Relaxed structures from a DFT study of amorphous ZrSi; melt-quenched

They can include metastable forms, forms that only their symmetry keeps from distorting, and reference structures, such as a clean host or a free molecule. Many lattices were held, and may come from another functional. Learned potentials proposed many of the starting structures, and made any amorphous part.

A cell of the glass (70 Si and 70 Zr atoms), relaxed in PBEsol with its volume free:
140
Lattice="13.6075 0 0 0 13.6075 0 0 0 13.6075" pbc="T T T"
Si 8.056 7.806 0.02
Si 4.231 4.065 0.129
Zr 0.274 8.266 0.209
Zr 3.099 6.676 0.381
Si 7.498 11.371 0.535
Si 0.805 5.477 0.644
Zr 12.652 3.244 0.705
Si 10.687 5.299 0.736
Si 2.864 9.247 0.7
Zr 5.845 6.414 0.778
Si 11.956 13.269 0.879
Si 10.574 1.611 0.957
Zr 6.878 3.439 0.998
Zr 10.646 8.26 0.96
Zr 5.991 0.117 1.112
Zr 3.651 1.697 1.449
Si 9.904 10.851 1.367
Zr 3.086 11.709 1.555
Si 1.106 2.002 1.676
Si 8.336 1.388 1.971
Si 5.671 11.184 1.959
Zr 8.613 6 2.127
Zr 13.217 11.274 2.181
Zr 7.734 9.178 2.337
Zr 2.248 4.246 2.459
Si 4.894 4.179 2.543
Zr 12.649 5.906 2.58
Si 1.49 13.482 2.66
Zr 10.299 3.385 2.839
Si 12.648 8.656 2.751
Zr 4.713 8.821 2.792
Si 10.56 12.646 2.914
Si 3.785 6.405 3.042
Zr 1.661 8.903 3.146
Zr 7.901 12.504 3.116
Zr 12.583 0.85 3.188
Si 13.487 3.41 3.293
Si 10.549 7.461 3.503
Si 3.914 13.53 3.469
Si 7.783 3.792 3.828
Si 1.488 6.341 3.822
Zr 10.51 10.061 3.935
Zr 5.641 2.029 4.062
Zr 6.235 6.108 4.24
Si 5.849 11.066 4.229
Si 8.45 1.323 4.431
Zr 2.076 1.748 4.645
Si 12.227 12.245 4.628
Si 3.454 10.296 4.655
Si 8.259 7.962 4.831
Si 12.041 4.608 4.936
Si 8.096 10.457 4.86
Zr 9.591 5.497 5.008
Zr 1.34 12.122 5.002
Si 13.062 2.382 5.345
Si 3.813 3.934 5.251
Zr 13.138 7.366 5.335
Zr 1.061 4.555 5.745
Zr 9.63 12.651 5.698
Zr 3.048 7.372 5.815
Si 1.282 9.516 5.751
Zr 10.329 2.505 5.981
Si 10.573 7.884 6.026
Zr 5.941 9.123 6.028
Zr 4.395 12.672 5.969
Zr 12.367 10.291 6.316
Zr 6.775 4.051 6.586
Si 4.667 2.08 6.685
Si 7.099 11.646 6.724
Zr 12.425 0.332 6.841
Si 5.437 6.519 6.824
Zr 7.03 0.687 6.993
Si 1.635 0.278 7.114
Si 3.606 9.813 7.112
Zr 9.278 9.819 7.187
Si 9.335 4.541 7.403
Zr 11.817 5.457 7.546
Zr 8.129 6.969 7.47
Si 13.24 2.967 7.662
Si 0.876 6.46 7.672
Si 9.739 0.552 7.933
Zr 3.563 4.751 7.916
Si 12.429 8.197 7.851
Si 10.954 11.85 7.937
Si 2.663 11.847 8.072
Si 8.403 2.591 8.262
Zr 1.331 9.246 8.459
Si 6.997 9.266 8.494
Zr 0.099 11.965 8.588
Zr 5.256 11.371 8.727
Zr 3.703 0.627 8.9
Si 6.046 5.587 8.985
Si 10.486 7.26 9.053
Zr 4.651 8.049 9.077
Zr 11.067 2.674 9.187
Zr 5.803 2.874 9.245
Zr 8.363 11.832 9.227
Si 11.605 0.013 9.553
Si 6.236 0.165 9.63
Si 2.3 6.823 9.563
Zr 0.648 4.5 9.67
Zr 0.462 1.285 9.781
Si 8.942 8.922 9.835
Zr 11.358 9.982 9.821
Zr 8.544 4.769 9.9
Si 2.985 2.969 10.107
Zr 13.13 7.33 10.223
Si 11.41 5.062 10.31
Zr 8.663 1.072 10.506
Si 6.776 10.038 10.782
Si 0.228 10.117 10.883
Zr 7.078 7.339 10.97
Si 4.454 10.289 11.048
Zr 2.482 12.007 10.961
Zr 4.066 5.221 11.097
Si 10.137 12.324 11.186
Si 13.421 12.613 11.197
Si 2.501 1.024 11.519
Si 12.661 3.209 11.503
Si 7.14 3.325 11.634
Zr 2.413 8.736 11.584
Zr 9.888 6.832 11.764
Si 1.476 6.124 11.855
Zr 6.22 12.382 11.906
Zr 4.969 1.903 12.004
Si 4.735 7.547 11.975
Zr 11.651 0.824 12.087
Si 11.755 8.62 12.194
Zr 9.029 10.018 12.327
Zr 9.884 3.454 12.488
Zr 12.505 5.792 12.598
Zr 1.705 3.407 12.671
Si 7.85 5.353 12.819
Si 7.503 1.344 12.904
Zr 11.94 11.141 12.961
Si 3.823 13.282 13.093
Si 1.133 10.821 13.292
Zr 5.66 9.498 13.402
Zr 0.914 13.577 13.494
Zr 9.272 13.146 13.588

A cell of the glass (70 Si and 70 Zr atoms), relaxed in PBEsol with its volume free:
140
Lattice="13.5817 0 0 0 13.5817 0 0 0 13.5817" pbc="T T T"
Si 5.584 3.729 0.245
Si 5.372 10.86 0.299
Si 12.991 2.067 0.407
Zr 3.353 12.646 0.637
Si 6.484 0.819 0.693
Si 11.128 5.386 0.742
Zr 0.175 4.857 0.875
Zr 10.031 7.74 0.944
Si 0.999 8.34 1.03
Si 10.703 12.06 1.149
Zr 1.897 1.819 1.23
Si 1.607 10.711 1.435
Zr 5.089 6.173 1.535
Zr 12.451 9.932 1.514
Zr 7.095 9.149 1.68
Zr 8.98 0.54 1.799
Zr 7.702 3.612 1.787
Si 7.804 6.371 1.776
Zr 10.994 3.04 2.014
Si 2.258 6.505 1.99
Zr 3.724 9.022 2.046
Si 12.54 7.153 2.125
Zr 12.486 0.31 2.432
Si 1.401 13.102 2.375
Si 2.341 4.182 2.544
Zr 4.668 2.888 2.635
Zr 5.891 12.336 2.596
Si 13.547 2.862 2.747
Si 8.466 11.539 2.653
Si 9.98 9.62 2.825
Si 3.492 0.404 3.02
Si 6.803 1.309 3.223
Si 0.045 11.472 3.405
Si 8.773 7.719 3.465
Zr 10.532 5.811 3.67
Si 5.576 7.809 3.807
Zr 0.917 8.867 3.824
Zr 0.235 5.338 3.899
Si 10.401 0.828 4.011
Si 9.208 3.46 3.98
Zr 2.997 11.438 3.97
Zr 10.934 11.734 4.001
Si 5.368 10.172 4.135
Zr 3.373 6.115 4.391
Zr 7.101 5.702 4.479
Zr 1.854 2.555 4.608
Zr 11.948 2.818 4.911
Si 12.524 7.413 4.87
Zr 7.908 9.751 4.899
Zr 8.087 13.269 4.947
Si 3.35 8.812 4.983
Zr 4.888 0.747 5.221
Si 4.33 3.438 5.266
Zr 0.935 13.22 5.401
Zr 7.015 2.801 5.495
Si 13.092 10.708 5.658
Zr 10.875 9.178 5.776
Si 9.437 1.781 6.022
Si 1.052 6.712 5.99
Si 9.05 7.173 6.212
Si 5.026 5.415 6.343
Si 0.192 4.025 6.371
Zr 9.517 4.424 6.39
Si 3.433 12.582 6.425
Si 9.415 11.444 6.499
Zr 11.555 13.482 6.458
Zr 5.946 11.484 6.577
Si 0.139 1.726 6.896
Si 2.739 1.417 6.96
Zr 11.921 5.824 6.982
Zr 2.083 10.552 6.956
Zr 2.59 4.383 7.182
Zr 6.422 7.531 7.32
Si 6.53 0.55 7.385
Si 11.431 2.601 7.45
Si 4.509 9.463 7.389
Si 7.112 4.776 7.476
Zr 3.044 7.404 7.556
Zr 13.458 8.692 7.677
Si 13.337 11.746 7.736
Si 9.335 13.522 7.872
Zr 5.105 2.924 7.955
Zr 8.65 9.4 8.139
Si 10.966 8.176 8.394
Si 0.823 6.107 8.513
Zr 8.276 2.533 8.556
Si 4.75 5.685 8.653
Zr 9.164 6.122 8.904
Si 6.272 9.9 8.91
Zr 4.043 13.5 8.901
Zr 10.939 11.276 8.993
Zr 0.725 0.265 9.16
Si 2.731 2.436 9.243
Si 10.964 4.097 9.159
Zr 0.091 3.43 9.341
Si 2.874 9.725 9.357
Zr 7.47 12.43 9.501
Si 6.265 1.137 9.817
Zr 10.879 1.308 9.772
Zr 12.164 6.333 10.01
Si 7.316 7.767 9.986
Zr 0.618 10.998 10.137
Zr 6.743 5.005 10.23
Si 4.688 11.115 10.207
Zr 2.844 5.002 10.293
Zr 4.649 7.883 10.375
Si 12.394 9.021 10.409
Zr 1.315 7.939 10.493
Si 9.292 3.611 10.812
Si 8.988 10.7 10.817
Zr 9.844 8.284 10.939
Si 12.259 12.78 10.903
Zr 4.962 2.888 11.161
Si 9.663 12.893 11.169
Si 2.65 12.456 11.253
Si 13.125 1.449 11.378
Zr 2.431 1.407 11.673
Zr 6.602 9.887 11.653
Si 0.596 5.567 11.779
Zr 7.98 1.378 11.87
Zr 5.312 13.095 11.923
Zr 11.759 3.793 12.085
Si 10.169 5.995 12.137
Si 4.916 5.706 12.197
Si 0.855 3.298 12.367
Zr 3.103 10.091 12.351
Zr 11.272 10.73 12.382
Si 7.581 4.114 12.631
Si 0.309 9.77 12.577
Zr 7.456 6.903 12.683
Zr 12.586 7.396 12.834
Zr 2.633 7.071 12.945
Zr 11.02 0.6 13.029
Si 8.835 9.542 13.11
Zr 0.406 12.62 13.125
Si 5.103 8.309 13.272
Zr 8.057 12.07 13.337
Si 4.282 1.667 13.541
Si 9.5 2.795 13.525
Zr 3.063 4.212 13.489

A cell of the glass (70 Si and 70 Zr atoms), relaxed in PBEsol with its volume free:
140
Lattice="13.6181 0 0 0 13.6181 0 0 0 13.6181" pbc="T T T"
Zr 0.237 0.329 0.136
Zr 7.542 3.386 0.058
Si 11.938 9.156 0.11
Zr 11.226 11.809 0.211
Zr 12.25 3.562 0.298
Zr 3.303 12.709 0.292
Zr 2.569 2.712 0.552
Si 1.874 8.006 0.621
Zr 4.292 9.427 0.612
Zr 0.771 10.577 0.628
Zr 7.99 11.124 0.584
Si 9.662 1.979 0.796
Si 8.475 6.017 1.206
Si 5.361 2.827 1.336
Si 9.956 9.597 1.465
Si 9.429 13.362 1.637
Zr 10.972 6.911 1.707
Si 13.433 7.895 1.748
Zr 6.705 0.168 1.792
Zr 1.078 5.478 1.828
Si 4.071 0.868 1.958
Si 0.446 2.52 2.029
Si 3.826 4.882 1.989
Si 4.778 7.222 2.155
Zr 7.545 8.424 2.232
Zr 9.863 4.039 2.345
Si 12.8 12.473 2.301
Si 3.04 11.063 2.525
Zr 11.768 1.296 2.597
Si 7.479 2.567 2.685
Zr 12.175 9.904 2.804
Si 12.476 4.274 2.912
Zr 6.533 5.065 2.868
Zr 1.635 0.196 3.086
Si 6.943 11.195 3.24
Zr 1.921 8.58 3.288
Si 0.81 11.179 3.347
Zr 9.56 11.405 3.452
Si 9.933 8.653 3.663
Zr 4.976 9.452 3.735
Zr 4.401 2.696 3.829
Zr 4.684 12.714 4.033
Zr 9.278 0.999 4.168
Zr 12.462 7.035 4.191
Zr 1.182 3.567 4.423
Si 6.476 1.063 4.461
Si 1.348 6.215 4.542
Si 8.554 3.691 4.582
Zr 3.905 6.037 4.632
Zr 9.036 6.353 4.581
Si 6.491 7.225 4.565
Si 13.539 9.639 4.934
Zr 11.314 3.767 5.287
Zr 12.626 12.3 5.305
Si 11.62 1.153 5.432
Si 2.972 0.336 5.541
Si 0.551 1.029 5.458
Si 3.461 8.534 5.524
Zr 7.849 9.555 5.466
Zr 2.293 11.091 5.484
Zr 11.024 9.322 5.939
Zr 7.207 12.599 6.045
Si 3.664 3.75 6.121
Zr 6.504 4.557 6.102
Si 5.16 10.738 6.134
Si 9.795 11.773 6.126
Si 7.864 1.998 6.213
Si 13.249 5.613 6.277
Si 10.97 6.378 6.43
Zr 1.19 8.07 6.541
Zr 5.22 1.563 6.802
Si 13.565 3.305 6.753
Si 9.22 4.738 6.885
Zr 5.679 7.976 7.067
Si 13.254 10.301 7.211
Si 4.389 5.755 7.323
Si 1.091 12.819 7.319
Zr 9.855 0.586 7.377
Zr 2.25 1.943 7.539
Si 3.322 9.688 7.544
Zr 1.85 5.178 7.601
Zr 3.79 12.544 7.76
Zr 12.802 1.084 7.921
Zr 8.958 7.409 7.887
Zr 12.618 7.609 8.187
Si 7.144 0.37 8.353
Si 6.663 5.717 8.54
Si 4.933 3.655 8.601
Zr 11.602 4.525 8.598
Si 10.75 9.433 8.578
Zr 7.983 3.016 8.657
Si 7.226 9.482 8.665
Si 12.594 12.095 8.719
Si 6.177 11.684 8.809
Zr 9.068 11.598 8.888
Si 0.594 3.336 9.088
Si 2.149 7.88 9.112
Zr 1.368 10.509 9.23
Si 10.893 2.111 9.44
Si 3.877 1.034 9.571
Si 8.901 5.303 9.731
Zr 4.646 9.462 9.685
Si 8.998 0.746 9.958
Zr 4.164 6.284 9.951
Zr 1.214 13.558 9.966
Si 9.167 9.205 10.313
Zr 0.871 5.749 10.351
Zr 10.873 7.034 10.504
Si 0.026 8.239 10.516
Zr 7.172 7.463 10.563
Zr 2.903 3.361 10.748
Si 6.642 13.327 10.699
Zr 11.296 13.347 10.759
Zr 6.361 4.36 10.918
Zr 11.839 10.068 10.948
Zr 4.18 12.277 10.861
Si 7.423 2.07 11.208
Zr 13.288 2.312 11.294
Zr 6.972 10.627 11.291
Si 12.212 4.784 11.367
Zr 9.907 3.226 11.658
Zr 2.296 8.768 11.725
Si 9.536 11.266 11.773
Si 4.876 8.052 11.925
Si 1.938 11.45 11.892
Si 13.309 12.042 11.945
Si 2.394 1.006 12.111
Si 8.438 5.648 12.157
Zr 5.125 1.387 12.418
Zr 8.57 0.087 12.626
Si 0.902 4.451 12.745
Zr 13.199 6.941 12.85
Si 4.692 3.972 12.9
Zr 9.359 8.254 12.876
Zr 3.066 6.017 12.965
Si 11.386 1.086 13.053
Si 10.669 5.596 13.072
Si 5.914 12.446 13.081
Si 6.776 8.843 13.244
Zr 6.144 6.272 13.559
